Relaxed point defects in NaHf2AgAu2O6 (C2/m)

Each is one defect in a periodic cell, named by the atoms that it adds and removes. Nearby atoms may have rearranged, and its site needn't be the most stable one. Unless it was free, the lattice is the bulk crystal's, which may come from another functional.

Hf in place of one Ag atom (Ag4Au10Hf11Na5O30, charge +3), loosely relaxed in r2SCAN:
60
Lattice="0 -9.848 0 7.7116 0 -6.3494 6.5674 -4.924 6.1539" pbc="T T T"
Na 7.694 -9.849 -6.245
O 6.596 -7.896 -5.244
O 6.596 -1.947 -5.243
O 7.053 -4.922 -5.041
Au 9.573 -6.68 -3.254
Au 9.57 -3.166 -3.259
Ag 9.704 -9.852 -3.215
Ag 3.873 -9.849 -3.161
Au 6.693 -7.819 -3.241
Au 6.697 -2.028 -3.238
Hf 7.427 -4.924 -3.135
O 6.518 -4.925 -1.386
O 12.459 -11.68 -1.268
O 12.463 -8.019 -1.266
O 9.289 -9.849 -1.165
O 6.809 -7.928 -1.241
O 3.893 -6.797 -1.16
O 9.597 -6.722 -1.233
O 12.171 -4.923 -1.221
O 9.596 -3.128 -1.237
O 3.9 -3.049 -1.162
O 6.8 -1.919 -1.238
O 3.57 -9.845 -1.086
Hf 11.404 -13.17 -0.187
Hf 11.406 -6.525 -0.191
Hf 8.548 -11.455 -0.11
Na 5.697 -9.847 -0.112
Na 11.398 -9.848 -0.085
Hf 8.549 -8.245 -0.103
Hf 5.677 -6.576 -0.124
Na 2.843 -4.925 -0.092
Hf 5.678 -3.275 -0.115
Hf 2.847 -8.247 -0.036
Hf 2.849 -1.6 -0.049
Na 8.566 -4.929 0.335
O 10.303 -11.752 0.921
O 7.784 -9.85 0.901
O 10.311 -7.948 0.92
O 5.052 -4.927 0.859
O 10.771 -4.924 0.924
O 4.628 -11.734 1.006
O 2.148 -9.851 1.043
O 4.631 -7.962 1.007
O 7.424 -6.821 0.986
O 7.431 -3.035 0.984
O 1.758 -6.772 1.074
O 1.764 -3.078 1.071
Au 7.519 -12.954 3.022
Au 4.671 -11.67 3.045
Au 10.364 -11.683 2.96
Ag 7.476 -9.851 3.005
Au 4.665 -8.031 3.046
Au 10.364 -8.013 2.957
Au 7.516 -6.75 3.023
Ag 4.922 -4.924 3.031
O 7.607 -12.932 5.074
O 7.209 -9.847 5.132
O 7.603 -6.763 5.073
Hf 6.557 -11.507 6.077
Hf 6.56 -8.188 6.084

Hf in place of one Ag atom (Ag4Au10Hf11Na5O30, charge +2, atomic moments summing to 0.7 μB), loosely relaxed in r2SCAN:
60
Lattice="0 -9.848 0 7.7116 0 -6.3494 6.5674 -4.924 6.1539" pbc="T T T"
Na 7.693 -9.848 -6.245
O 6.615 -7.928 -5.26
O 6.607 -1.933 -5.254
O 7.022 -4.924 -5.117
Au 9.53 -6.664 -3.254
Au 9.508 -3.224 -3.261
Ag 9.705 -9.86 -3.22
Ag 3.907 -9.844 -3.16
Au 6.689 -7.872 -3.237
Hf 7.257 -4.977 -3.164
Au 6.694 -1.998 -3.231
O 12.46 -11.672 -1.265
O 12.468 -8.016 -1.268
O 6.499 -4.922 -1.326
O 9.298 -9.849 -1.159
O 6.793 -7.956 -1.214
O 9.606 -6.754 -1.223
O 12.168 -4.924 -1.222
O 3.912 -3.054 -1.158
O 9.615 -3.097 -1.206
O 6.788 -1.893 -1.212
O 3.579 -9.843 -1.085
O 3.898 -6.784 -1.147
Hf 11.405 -13.163 -0.184
Hf 11.41 -6.527 -0.19
Hf 8.562 -11.459 -0.119
Na 5.703 -9.848 -0.094
Na 11.403 -9.844 -0.086
Hf 8.554 -8.247 -0.111
Hf 5.682 -6.57 -0.11
Na 2.845 -4.923 -0.068
Hf 5.685 -3.275 -0.099
Hf 2.846 -8.244 -0.038
Hf 2.849 -1.603 -0.046
Na 8.568 -4.925 0.276
O 10.325 -11.73 0.936
O 7.801 -9.851 0.912
O 10.32 -7.954 0.929
O 5.044 -4.925 0.887
O 10.757 -4.925 0.91
O 4.633 -11.725 1.008
O 2.141 -9.848 1.028
O 4.633 -7.967 1.008
O 7.44 -6.808 0.982
O 1.775 -3.071 1.031
O 7.446 -3.042 0.984
O 1.755 -6.778 1.059
Au 7.53 -12.954 3.018
Au 4.674 -11.658 3.048
Au 10.399 -11.652 2.969
Ag 7.502 -9.848 3.005
Au 4.667 -8.032 3.047
Au 10.388 -8.027 2.962
Au 7.531 -6.732 3.016
Ag 4.879 -4.916 3.036
O 7.613 -12.931 5.063
O 7.23 -9.847 5.119
O 7.606 -6.75 5.059
Hf 6.558 -11.501 6.075
Hf 6.569 -8.19 6.086

Hf in place of one Au atom (Ag5Au9Hf11Na5O30, charge +3), loosely relaxed in r2SCAN:
60
Lattice="0 -9.848 0 7.7116 0 -6.3494 6.5674 -4.924 6.1539" pbc="T T T"
Hf 7.715 -3.32 -6.312
O 7.023 -5.023 -5.225
O 6.642 -1.855 -5.235
O 6.601 -7.876 -4.967
Ag 9.662 -9.956 -3.252
Au 9.479 -6.8 -3.267
Hf 6.713 -7.013 -3.219
Au 3.955 -6.804 -3.159
Ag 6.745 -4.371 -3.21
Au 9.587 -3.151 -3.228
Au 6.707 -1.676 -3.211
O 6.823 -7.871 -1.469
O 9.639 -6.783 -1.261
O 12.497 -11.781 -1.22
O 6.775 -11.692 -1.188
O 9.295 -9.876 -1.19
O 12.5 -8.011 -1.231
O 3.978 -6.861 -1.151
O 6.407 -5.011 -1.203
O 12.183 -4.918 -1.16
O 3.934 -3.098 -1.171
O 9.661 -3.083 -1.185
O 3.581 -9.898 -1.086
Na 11.427 -9.875 -0.208
Hf 11.436 -6.545 -0.157
Hf 11.392 -13.192 -0.127
Hf 8.553 -11.47 -0.117
Hf 8.598 -8.266 -0.149
Na 8.562 -4.95 -0.057
Hf 5.706 -3.318 -0.115
Na 5.684 -9.897 -0.042
Hf 2.857 -8.316 -0.036
Hf 5.687 -6.544 0.031
Na 2.858 -4.941 -0.039
Hf 2.856 -1.668 -0.045
Na 0.023 -0.048 -0.019
O 7.809 -9.841 0.886
O 10.33 -8.012 0.906
O 7.485 -6.864 0.946
O 10.696 -4.952 0.916
O 4.636 -11.787 1.026
O 10.351 -11.71 0.986
O 2.13 -9.901 1.01
O 4.619 -8.01 1.045
O 5.002 -4.931 0.969
O 7.491 -3.088 0.957
O 1.721 -6.865 1.074
O 1.781 -3.103 1.086
Au 10.399 -8.08 2.949
Au 7.605 -12.965 2.987
Ag 7.507 -9.841 2.982
Au 7.553 -6.811 3.008
Ag 10.324 -5.034 2.979
Au 4.723 -11.736 3.069
Au 4.671 -8.044 3.087
Ag 4.805 -4.92 3.093
O 7.667 -12.937 5.029
O 7.282 -9.854 5.1
O 7.633 -6.856 5.052
Hf 6.593 -11.469 6.025

Hf in place of one Au atom (Ag5Au9Hf11Na5O30, charge +2, atomic moments summing to 0.7 μB), loosely relaxed in r2SCAN:
60
Lattice="0 -9.848 0 7.7116 0 -6.3494 6.5674 -4.924 6.1539" pbc="T T T"
Hf 7.706 -3.29 -6.299
O 6.983 -4.938 -5.295
O 6.631 -1.815 -5.255
O 6.634 -7.983 -5.191
Ag 9.367 -9.899 -3.284
Hf 6.745 -8.024 -3.217
Au 4.048 -6.856 -3.191
Au 9.387 -6.851 -3.237
Ag 6.712 -4.951 -3.216
Au 3.866 -3.118 -3.183
Au 9.547 -3.114 -3.249
Au 6.711 -1.659 -3.213
Ag 4.064 -9.9 -3.141
O 12.493 -11.711 -1.264
O 6.785 -11.662 -1.172
O 9.249 -9.833 -1.17
O 6.789 -7.985 -1.24
O 12.504 -7.983 -1.245
O 3.991 -6.84 -1.168
O 9.596 -6.8 -1.219
O 12.14 -4.931 -1.242
O 3.927 -3.059 -1.159
O 9.624 -3.063 -1.215
O 3.616 -9.851 -1.067
O 6.439 -4.935 -1.136
Hf 11.403 -13.169 -0.232
Na 11.427 -9.848 -0.223
Hf 11.429 -6.538 -0.18
Hf 8.561 -11.463 -0.103
Hf 5.714 -3.29 -0.121
Hf 2.856 -8.255 -0.036
Hf 8.587 -8.244 -0.032
Hf 5.706 -6.504 -0.01
Na 2.855 -4.913 -0.037
Na 8.564 -4.923 -0.039
Hf 2.854 -1.624 -0.045
Na 5.7 -9.852 0.053
O 10.389 -11.728 0.947
O 10.372 -7.994 0.937
O 10.744 -4.913 0.896
O 4.631 -11.73 1.015
O 2.092 -9.852 0.991
O 7.848 -9.856 0.965
O 4.609 -7.951 1.046
O 7.49 -6.789 0.99
O 4.974 -4.899 0.953
O 7.491 -3.06 0.969
O 1.713 -6.837 1.09
O 1.789 -3.064 1.076
Au 7.602 -12.935 2.997
Au 4.716 -11.676 3.044
Ag 7.528 -9.825 3.034
Au 7.565 -6.748 3.033
Ag 4.776 -4.902 3.041
Au 4.683 -8.008 3.077
O 7.673 -12.876 5.028
O 7.307 -9.82 5.119
O 7.638 -6.804 5.061
Na 6.576 -4.928 6.024
Hf 6.572 -11.426 6.069

Au in place of one O atom (Ag5Au11Hf10Na5O29, charge +1), relaxed in r2SCAN:
60
Lattice="0 -9.848 0 7.7116 0 -6.3494 6.5674 -4.924 6.1539" pbc="T T T"
O 6.98 -4.926 -5.343
O 6.615 -7.917 -5.235
O 6.614 -1.929 -5.237
Au 9.606 -6.778 -3.272
Ag 6.669 -4.917 -3.265
Au 9.605 -3.061 -3.274
Ag 8.357 -9.835 -3.17
Au 6.591 -7.87 -3.205
Au 6.604 -1.97 -3.207
O 12.554 -11.747 -1.299
O 12.561 -7.949 -1.302
O 6.813 -11.723 -1.182
O 6.821 -7.968 -1.182
O 9.672 -6.82 -1.237
O 6.511 -4.926 -1.168
O 12.204 -4.923 -1.188
O 3.974 -3.15 -1.155
O 9.679 -3.021 -1.24
O 9.33 -9.846 -1.114
O 3.968 -6.693 -1.147
O 3.49 -9.846 -0.99
Na 11.453 -9.849 -0.295
Hf 11.434 -13.162 -0.17
Hf 11.435 -6.535 -0.179
Na 8.637 -4.924 -0.228
Hf 8.609 -11.443 -0.103
Na 5.723 -9.848 -0.083
Hf 8.608 -8.253 -0.094
Hf 2.943 -8.09 -0.117
Hf 5.82 -6.506 -0.076
Hf 5.819 -3.342 -0.074
Hf 2.942 -1.756 -0.132
Na 0.009 -9.849 0.004
Hf 0.02 -6.534 -0.016
Hf 0.019 -3.317 -0.008
Na 2.902 -4.922 0.079
O 10.377 -11.706 0.942
O 7.814 -9.849 0.942
O 10.39 -8.002 0.931
O 10.706 -4.926 0.876
O 4.726 -11.786 0.972
O 4.739 -7.922 0.968
O 1.82 -6.771 1.033
O 7.567 -6.746 0.993
O 5.072 -4.925 0.981
O 1.821 -3.07 1.033
O 7.569 -3.1 0.988
Au 2.926 -9.854 2.053
Au 7.619 -13.023 3.032
Au 4.838 -11.744 3.017
Au 10.427 -11.617 2.967
Ag 7.587 -9.847 3.025
Au 10.434 -8.09 2.957
Au 4.831 -7.957 3.017
Au 7.624 -6.67 3.035
Ag 10.206 -4.924 2.971
Ag 4.83 -4.922 3.078
O 7.67 -12.97 5.088
O 7.344 -9.85 5.111
O 7.669 -6.737 5.084

Au in place of one O atom (Ag5Au11Hf10Na5O29, charge +3), relaxed in r2SCAN:
60
Lattice="0 -9.848 0 7.7116 0 -6.3494 6.5674 -4.924 6.1539" pbc="T T T"
O 6.972 -4.925 -5.348
O 6.61 -7.929 -5.248
O 6.604 -1.923 -5.243
Au 9.613 -7.04 -3.282
Ag 6.563 -4.924 -3.289
Au 9.601 -2.813 -3.281
Au 6.57 -7.875 -3.217
Au 6.56 -1.977 -3.211
Ag 8.312 -9.853 -3.145
O 12.597 -11.788 -1.34
O 12.605 -7.903 -1.341
O 9.692 -6.894 -1.268
O 9.692 -2.964 -1.268
O 6.785 -11.716 -1.179
O 6.799 -7.978 -1.186
O 3.976 -6.589 -1.193
O 6.486 -4.921 -1.187
O 12.149 -4.923 -1.234
O 3.978 -3.257 -1.189
O 9.319 -9.849 -1.137
O 3.435 -9.846 -0.859
Na 8.649 -4.926 -0.376
Na 11.444 -9.848 -0.277
Hf 2.966 -7.993 -0.271
Hf 2.966 -1.85 -0.273
Hf 11.422 -13.163 -0.163
Hf 11.423 -6.535 -0.17
Hf 8.594 -11.441 -0.098
Hf 8.595 -8.259 -0.083
Hf 5.836 -6.497 -0.085
Hf 5.831 -3.352 -0.073
Na 5.693 -9.848 0.037
Na 2.894 -4.923 0.313
O 10.378 -11.696 0.921
O 10.387 -8.007 0.921
O 4.651 -7.884 0.947
O 10.681 -4.925 0.854
O 4.649 -11.81 0.952
O 7.832 -9.851 0.967
O 1.803 -6.954 1.046
O 7.578 -6.729 0.964
O 5.102 -4.926 1.017
O 7.582 -3.12 0.966
O 1.803 -2.889 1.047
Au 3.178 -9.845 2.804
Au 10.437 -11.563 2.929
Au 10.433 -8.13 2.931
Au 7.624 -13.009 2.995
Au 4.878 -11.845 2.98
Au 4.877 -7.839 2.978
Au 7.631 -6.691 2.994
Ag 10.114 -4.913 2.97
Ag 7.727 -9.844 3.08
Ag 4.879 -4.924 3.087
O 7.66 -12.937 5.029
O 7.661 -6.761 5.029
O 7.424 -9.847 5.18
Na 6.545 -4.924 5.951
Hf 6.575 -11.461 6.136
Hf 6.575 -8.232 6.144

Au in place of one O atom (Ag5Au11Hf10Na5O29, charge -1), loosely relaxed in r2SCAN:
60
Lattice="0 -9.848 0 7.7116 0 -6.3494 6.5674 -4.924 6.1539" pbc="T T T"
Na 7.618 -9.813 -6.236
O 6.847 -4.9 -5.384
O 6.567 -7.94 -5.24
O 6.615 -1.796 -5.229
Au 9.447 -6.762 -3.27
Ag 6.702 -4.845 -3.303
Au 9.452 -3.035 -3.253
Ag 10.473 -9.633 -3.215
Au 6.607 -8.019 -3.217
Au 6.65 -1.691 -3.221
Ag 4.012 -9.829 -3.106
O 12.394 -11.813 -1.256
O 9.3 -9.79 -1.287
O 9.582 -6.706 -1.25
O 6.706 -11.537 -1.192
O 6.679 -7.982 -1.181
O 12.405 -7.927 -1.151
O 12.101 -4.911 -1.201
O 6.444 -4.822 -1.225
O 9.584 -3.07 -1.222
O 3.863 -2.999 -1.219
O 3.896 -6.793 -1.118
O 3.627 -9.784 -1.027
Hf 14.173 -11.397 -0.285
Hf 14.186 -8.197 -0.273
Hf 8.547 -11.371 -0.232
Hf 8.516 -8.216 -0.215
Hf 11.39 -6.537 -0.18
Hf 5.71 -6.395 -0.209
Hf 5.662 -3.195 -0.184
Hf 11.347 -13.173 -0.112
Na 11.344 -9.807 -0.14
Hf 2.678 -8.21 -0.122
Hf 2.755 -1.573 -0.078
Na 8.533 -4.864 -0.027
Na 5.675 -9.824 0.204
Na 2.809 -4.921 0.384
O 7.441 -12.805 0.896
O 10.279 -11.673 0.925
O 2.023 -9.814 0.935
O 7.894 -9.799 0.853
O 10.257 -7.95 0.902
O 7.437 -6.739 0.902
O 10.646 -4.915 0.938
O 5.062 -4.793 0.904
O 4.5 -11.795 0.971
O 1.554 -6.867 1.06
O 1.677 -2.945 1.072
Au 4.414 -7.6 1.912
Au 7.484 -12.862 2.924
Au 10.369 -7.957 2.92
Au 7.446 -6.759 2.95
Au 4.558 -11.926 3.032
Au 10.422 -11.685 2.974
Ag 8.302 -9.875 3.12
Ag 4.851 -4.953 3.055
Au 5.665 -9.458 3.277
O 7.54 -12.877 4.965
O 7.559 -6.743 4.995
O 7.479 -9.82 5.292

Au in place of one O atom (Ag5Au11Hf10Na5O29, charge -3), loosely relaxed in r2SCAN:
60
Lattice="0 -9.848 0 7.7116 0 -6.3494 6.5674 -4.924 6.1539" pbc="T T T"
Na 7.602 -9.822 -6.062
O 6.837 -4.923 -5.438
O 6.543 -7.88 -5.206
O 6.584 -1.858 -5.184
Au 10.057 -5.749 -3.278
Ag 7.363 -5.019 -3.285
Ag 10.382 -9.664 -3.225
Au 6.61 -7.976 -3.194
Au 9.47 -2.977 -3.244
Au 6.641 -1.732 -3.194
Ag 3.938 -9.868 -3.119
O 12.371 -11.856 -1.286
O 9.267 -9.773 -1.271
O 6.417 -4.867 -1.297
O 6.683 -11.508 -1.173
O 6.683 -8.02 -1.163
O 3.803 -3.082 -1.188
O 9.619 -3.013 -1.183
O 3.62 -9.843 -1.064
O 12.379 -7.918 -1.143
O 3.881 -6.823 -1.127
O 9.529 -6.734 -1.033
O 12.199 -4.912 -1.03
Hf 14.154 -8.209 -0.264
Hf 5.652 -3.244 -0.26
Hf 8.539 -11.369 -0.225
Na 11.347 -9.823 -0.15
Hf 2.605 -8.228 -0.205
Hf 8.525 -8.201 -0.164
Hf 11.332 -6.547 -0.168
Hf 5.694 -6.411 -0.23
Hf 11.354 -13.176 -0.079
Na 8.524 -4.881 -0.117
Hf 2.75 -1.599 -0.084
Na 5.657 -9.823 0.223
Na 2.798 -4.935 0.393
O 5.092 -4.805 0.849
O 7.444 -3.023 0.819
O 4.52 -11.818 0.937
O 10.269 -11.648 0.943
O 2.041 -9.832 0.922
O 7.897 -9.84 0.912
O 1.486 -6.998 0.873
O 7.379 -6.76 0.928
O 10.304 -8.061 0.967
O 10.583 -4.908 0.959
O 1.624 -2.88 1.052
Au 4.21 -7.46 1.908
Au 7.45 -12.99 2.837
Au 4.58 -11.92 3.003
Au 10.376 -11.668 2.978
Au 10.348 -8.072 2.961
Au 7.41 -6.743 2.965
Ag 8.152 -9.921 3.124
Ag 4.993 -4.923 3.122
Au 5.516 -9.374 3.2
O 7.459 -12.993 4.85
O 7.536 -6.735 4.989
O 7.489 -9.798 5.259
Hf 6.476 -11.405 6.009

Au in place of one O atom (Ag5Au11Hf10Na5O29, charge +2, atomic moments summing to 0.8 μB), relaxed in r2SCAN:
60
Lattice="0 -9.848 0 7.7116 0 -6.3494 6.5674 -4.924 6.1539" pbc="T T T"
O 6.97 -4.926 -5.351
O 6.619 -7.927 -5.244
O 6.613 -1.921 -5.24
Au 9.601 -6.884 -3.269
Ag 6.585 -4.924 -3.286
Au 9.598 -2.956 -3.272
Ag 8.368 -9.849 -3.154
Au 6.598 -7.881 -3.214
Au 6.595 -1.967 -3.209
O 12.569 -11.763 -1.32
O 12.573 -7.932 -1.317
O 6.81 -11.725 -1.18
O 6.818 -7.969 -1.186
O 9.682 -6.857 -1.243
O 3.96 -6.663 -1.155
O 6.492 -4.924 -1.184
O 12.17 -4.923 -1.21
O 3.966 -3.185 -1.157
O 9.688 -2.989 -1.246
O 9.32 -9.847 -1.113
O 3.463 -9.846 -0.935
Na 11.451 -9.848 -0.318
Na 8.648 -4.924 -0.326
Hf 11.429 -13.161 -0.16
Hf 2.953 -8.052 -0.159
Hf 11.428 -6.535 -0.167
Hf 2.951 -1.793 -0.173
Hf 8.606 -11.441 -0.089
Na 5.722 -9.849 -0.055
Hf 8.604 -8.256 -0.078
Hf 5.83 -6.503 -0.083
Hf 5.828 -3.347 -0.075
Na 2.895 -4.92 0.208
O 10.382 -11.702 0.943
O 10.389 -8.002 0.938
O 10.693 -4.924 0.872
O 4.711 -11.786 0.961
O 7.818 -9.85 0.961
O 4.717 -7.914 0.961
O 1.808 -6.834 1.046
O 7.565 -6.738 0.986
O 5.086 -4.926 0.998
O 7.572 -3.113 0.985
O 1.809 -3.005 1.045
Au 3.038 -9.853 2.231
Au 7.621 -13.025 3.023
Au 4.858 -11.776 3
Au 10.432 -11.601 2.961
Au 10.429 -8.094 2.957
Au 4.848 -7.916 3.003
Au 7.623 -6.674 3.024
Ag 10.15 -4.921 2.974
Ag 7.659 -9.846 3.054
Ag 4.856 -4.925 3.085
O 7.671 -12.959 5.069
O 7.379 -9.847 5.139
O 7.668 -6.741 5.068
Hf 6.58 -11.457 6.132
Hf 6.578 -8.237 6.143
Na 6.554 -4.924 6.058

Au in place of one O atom (Ag5Au11Hf10Na5O29, charge -2, atomic moments summing to 0.7 μB), loosely relaxed in r2SCAN:
60
Lattice="0 -9.848 0 7.7116 0 -6.3494 6.5674 -4.924 6.1539" pbc="T T T"
Na 7.614 -9.84 -6.026
O 6.884 -4.919 -5.394
O 6.551 -7.889 -5.198
O 6.569 -1.874 -5.204
Ag 7.185 -4.956 -3.265
Ag 10.292 -9.666 -3.223
Au 6.615 -7.988 -3.181
Au 9.984 -5.618 -3.231
Au 9.469 -2.936 -3.248
Au 6.639 -1.765 -3.209
Ag 3.916 -0.046 -3.153
Au 3.811 -6.776 -3.13
O 12.387 -11.795 -1.282
O 6.72 -11.569 -1.187
O 9.294 -9.79 -1.245
O 6.696 -8.022 -1.15
O 12.395 -7.966 -1.185
O 6.454 -4.899 -1.24
O 3.821 -3.102 -1.177
O 9.643 -3.001 -1.196
O 3.605 -9.86 -1.091
O 3.912 -6.86 -1.066
O 9.535 -6.74 -1.068
O 12.23 -4.906 -1.046
Hf 14.152 -8.204 -0.272
Hf 8.555 -11.389 -0.199
Hf 2.595 -8.252 -0.215
Hf 8.55 -8.204 -0.159
Hf 11.353 -6.559 -0.217
Hf 5.725 -6.422 -0.183
Hf 5.662 -3.256 -0.226
Hf 11.371 -13.18 -0.092
Na 11.364 -9.837 -0.104
Na 8.543 -4.894 -0.063
Hf 2.762 -1.615 -0.088
Na 5.682 -9.849 0.015
Na 2.776 -4.931 0.341
O 7.453 -3.032 0.85
O 4.538 -11.815 0.947
O 2.071 -9.84 0.93
O 7.907 -9.845 0.916
O 1.542 -6.965 0.863
O 7.404 -6.77 0.946
O 10.613 -4.922 0.927
O 5.077 -4.827 0.87
O 10.275 -11.687 0.982
O 10.323 -8.042 0.961
O 1.632 -2.897 1.052
Au 4.047 -7.299 2.086
Au 7.467 -13.014 2.868
Au 5.483 -9.293 2.852
Au 4.609 -11.843 3.015
Au 10.361 -8.085 2.963
Au 7.431 -6.735 2.98
Ag 8.102 -9.938 3.104
Ag 4.977 -4.832 3.129
O 7.447 -13.026 4.885
O 7.546 -6.749 5
O 7.385 -9.816 5.174
Hf 6.477 -11.42 6.059

Au in place of one Hf atom (Ag5Au11Hf9Na5O30, charge -3), relaxed in r2SCAN:
60
Lattice="0 -9.848 0 7.7116 0 -6.3494 6.5674 -4.924 6.1539" pbc="T T T"
Na 7.708 -9.751 -6.339
O 6.634 -1.73 -5.275
O 6.842 -4.651 -5.213
O 6.419 -8.322 -5.079
Ag 9.613 -9.831 -3.242
Au 3.866 -6.72 -3.175
Au 9.718 -6.739 -3.194
Ag 6.639 -4.871 -3.2
Au 3.86 -3.153 -3.175
Au 9.503 -3.136 -3.236
Au 6.695 -1.729 -3.243
Au 6.642 -8.192 -3.12
O 12.066 -11.729 -1.377
O 12.486 -7.947 -1.271
O 6.745 -11.692 -1.201
O 9.293 -9.847 -1.159
O 9.603 -6.806 -1.165
O 12.115 -4.927 -1.213
O 9.512 -3.159 -1.193
O 3.696 -9.87 -1.061
O 6.816 -7.997 -1.106
O 3.984 -6.772 -1.14
O 6.439 -4.956 -1.123
O 3.91 -3.084 -1.145
Hf 8.563 -11.495 -0.178
Na 11.481 -9.877 -0.195
Hf 11.434 -13.144 -0.136
Na 5.735 -9.869 -0.055
Hf 8.587 -8.249 -0.065
Hf 11.427 -6.511 -0.133
Na 8.539 -4.95 -0.144
Hf 5.695 -3.322 -0.112
Hf 2.849 -1.575 -0.069
Hf 2.846 -8.202 -0.042
Au 0.007 -6.572 -0.006
Hf 5.72 -6.565 -0.03
Na 2.805 -4.936 -0.003
Hf 0.007 -3.325 -0.001
O 10.291 -11.707 0.946
O 7.836 -9.89 0.918
O 10.383 -8.031 0.95
O 10.566 -4.968 0.862
O 7.469 -3.071 0.923
O 4.671 -11.718 0.972
O 2.169 -9.837 1.025
O 4.768 -8.072 0.999
O 7.532 -6.765 1.012
O 4.99 -4.921 0.967
O 1.802 -3.007 1.079
O 2.23 -6.775 1.19
Au 7.627 -13.08 2.946
Ag 10.423 -14.761 2.978
Au 4.575 -11.675 3.005
Ag 7.665 -9.772 2.984
Au 4.781 -8.061 3.041
Au 7.592 -6.631 3.055
Ag 4.68 -4.92 3.053
O 7.831 -13.178 4.918
O 7.493 -9.493 4.978
O 7.631 -6.619 5.088

Au in place of one Hf atom (Ag5Au11Hf9Na5O30, charge -1), loosely relaxed in r2SCAN:
60
Lattice="0 -9.848 0 7.7116 0 -6.3494 6.5674 -4.924 6.1539" pbc="T T T"
Hf 7.668 -3.31 -6.251
O 6.697 -8.113 -5.258
O 6.666 -1.664 -5.293
O 6.713 -4.493 -5.101
Ag 9.466 -9.84 -3.272
Au 9.528 -6.747 -3.296
Au 6.754 -8.054 -3.218
Au 3.884 -6.722 -3.167
Au 3.871 -3.094 -3.178
Au 9.603 -3.105 -3.248
Au 6.72 -1.678 -3.242
Ag 3.917 -9.856 -3.125
Ag 6.545 -4.83 -3.131
O 12.502 -7.916 -1.258
O 6.775 -11.674 -1.196
O 12.445 -11.625 -1.2
O 9.299 -9.816 -1.164
O 6.803 -7.98 -1.172
O 9.641 -6.775 -1.242
O 12.089 -4.864 -1.234
O 9.674 -3.026 -1.216
O 3.954 -6.802 -1.133
O 6.467 -4.955 -1.074
O 3.944 -3.09 -1.141
O 3.739 -9.927 -1.008
Au 14.212 -11.545 -0.153
Na 11.439 -9.803 -0.163
Hf 11.439 -6.492 -0.163
Na 8.583 -4.92 -0.169
Hf 11.417 -13.136 -0.107
Hf 8.568 -11.433 -0.143
Hf 2.846 -8.299 -0.081
Hf 8.58 -8.214 -0.099
Na 2.795 -4.978 -0.072
Hf 5.713 -3.323 -0.092
Na 5.743 -9.858 0.006
Hf 5.703 -6.56 -0.044
Hf 2.874 -1.64 -0.023
O 10.341 -11.678 0.949
O 10.354 -7.923 0.942
O 10.682 -4.888 0.909
O 7.522 -3.073 0.878
O 2.129 -9.889 1.01
O 7.867 -9.842 0.963
O 4.666 -8.005 1.035
O 1.755 -6.802 1.012
O 7.503 -6.79 0.997
O 4.95 -4.928 0.954
O 4.666 -11.77 1.07
O 1.809 -3.098 1.076
Au 7.692 -13.149 2.873
Au 7.606 -6.77 3.036
Ag 4.579 -4.891 3.023
Au 4.791 -11.656 3.109
Ag 7.423 -9.945 3.072
Au 4.721 -8.005 3.063
O 7.944 -13.333 4.809
O 7.696 -6.825 5.059
O 7.215 -9.91 5.201
Na 6.594 -4.903 5.963

Au in place of one Hf atom (Ag5Au11Hf9Na5O30, charge -2, atomic moments summing to 1 μB), relaxed in r2SCAN:
60
Lattice="0 -9.848 0 7.7116 0 -6.3494 6.5674 -4.924 6.1539" pbc="T T T"
Na 7.712 -9.757 -6.341
Hf 7.712 -3.306 -6.345
O 6.871 -4.785 -5.281
O 6.635 -1.801 -5.257
O 6.569 -8.056 -5.237
Ag 9.602 -9.851 -3.248
Ag 3.865 -9.846 -3.174
Au 6.728 -8.038 -3.229
Au 3.861 -6.735 -3.176
Au 9.759 -6.73 -3.153
Ag 6.709 -4.932 -3.217
Au 9.476 -3.161 -3.219
Au 6.695 -1.785 -3.228
O 11.967 -11.73 -1.436
O 12.504 -7.952 -1.28
O 9.267 -9.86 -1.16
O 6.84 -7.975 -1.185
O 12.147 -4.924 -1.2
O 9.487 -3.181 -1.167
O 6.753 -1.864 -1.194
O 3.625 -9.863 -1.089
O 3.978 -6.784 -1.145
O 9.602 -6.771 -1.13
O 6.464 -4.943 -1.128
O 3.902 -3.104 -1.142
Hf 11.414 -13.123 -0.176
Na 11.45 -9.87 -0.242
Hf 11.425 -6.515 -0.15
Hf 8.549 -11.494 -0.143
Na 5.729 -9.873 -0.132
Hf 8.58 -8.258 -0.071
Hf 5.734 -6.568 -0.071
Hf 5.699 -3.332 -0.104
Hf 2.853 -1.588 -0.062
Hf 2.869 -8.193 -0.006
Au 0.007 -6.473 -0.005
Na 2.831 -4.943 0.049
Na 8.55 -4.946 -0.046
O 4.665 -11.697 0.94
O 10.296 -11.714 0.948
O 7.817 -9.874 0.932
O 10.385 -8.036 0.945
O 10.655 -4.947 0.892
O 2.143 -9.845 1.006
O 4.795 -8.097 0.971
O 7.518 -6.789 1.005
O 5.016 -4.939 0.966
O 7.445 -3.047 0.995
O 1.78 -3.022 1.083
O 2.316 -6.795 1.246
Au 7.546 -12.948 3.041
Au 4.524 -11.657 2.963
Ag 7.601 -9.841 3.02
Au 4.798 -8.085 3.022
Au 10.423 -8.097 2.978
Au 7.577 -6.693 3.04
Ag 4.727 -4.932 3.06
O 7.712 -12.961 5.052
O 7.426 -9.681 5.075
O 7.627 -6.707 5.07
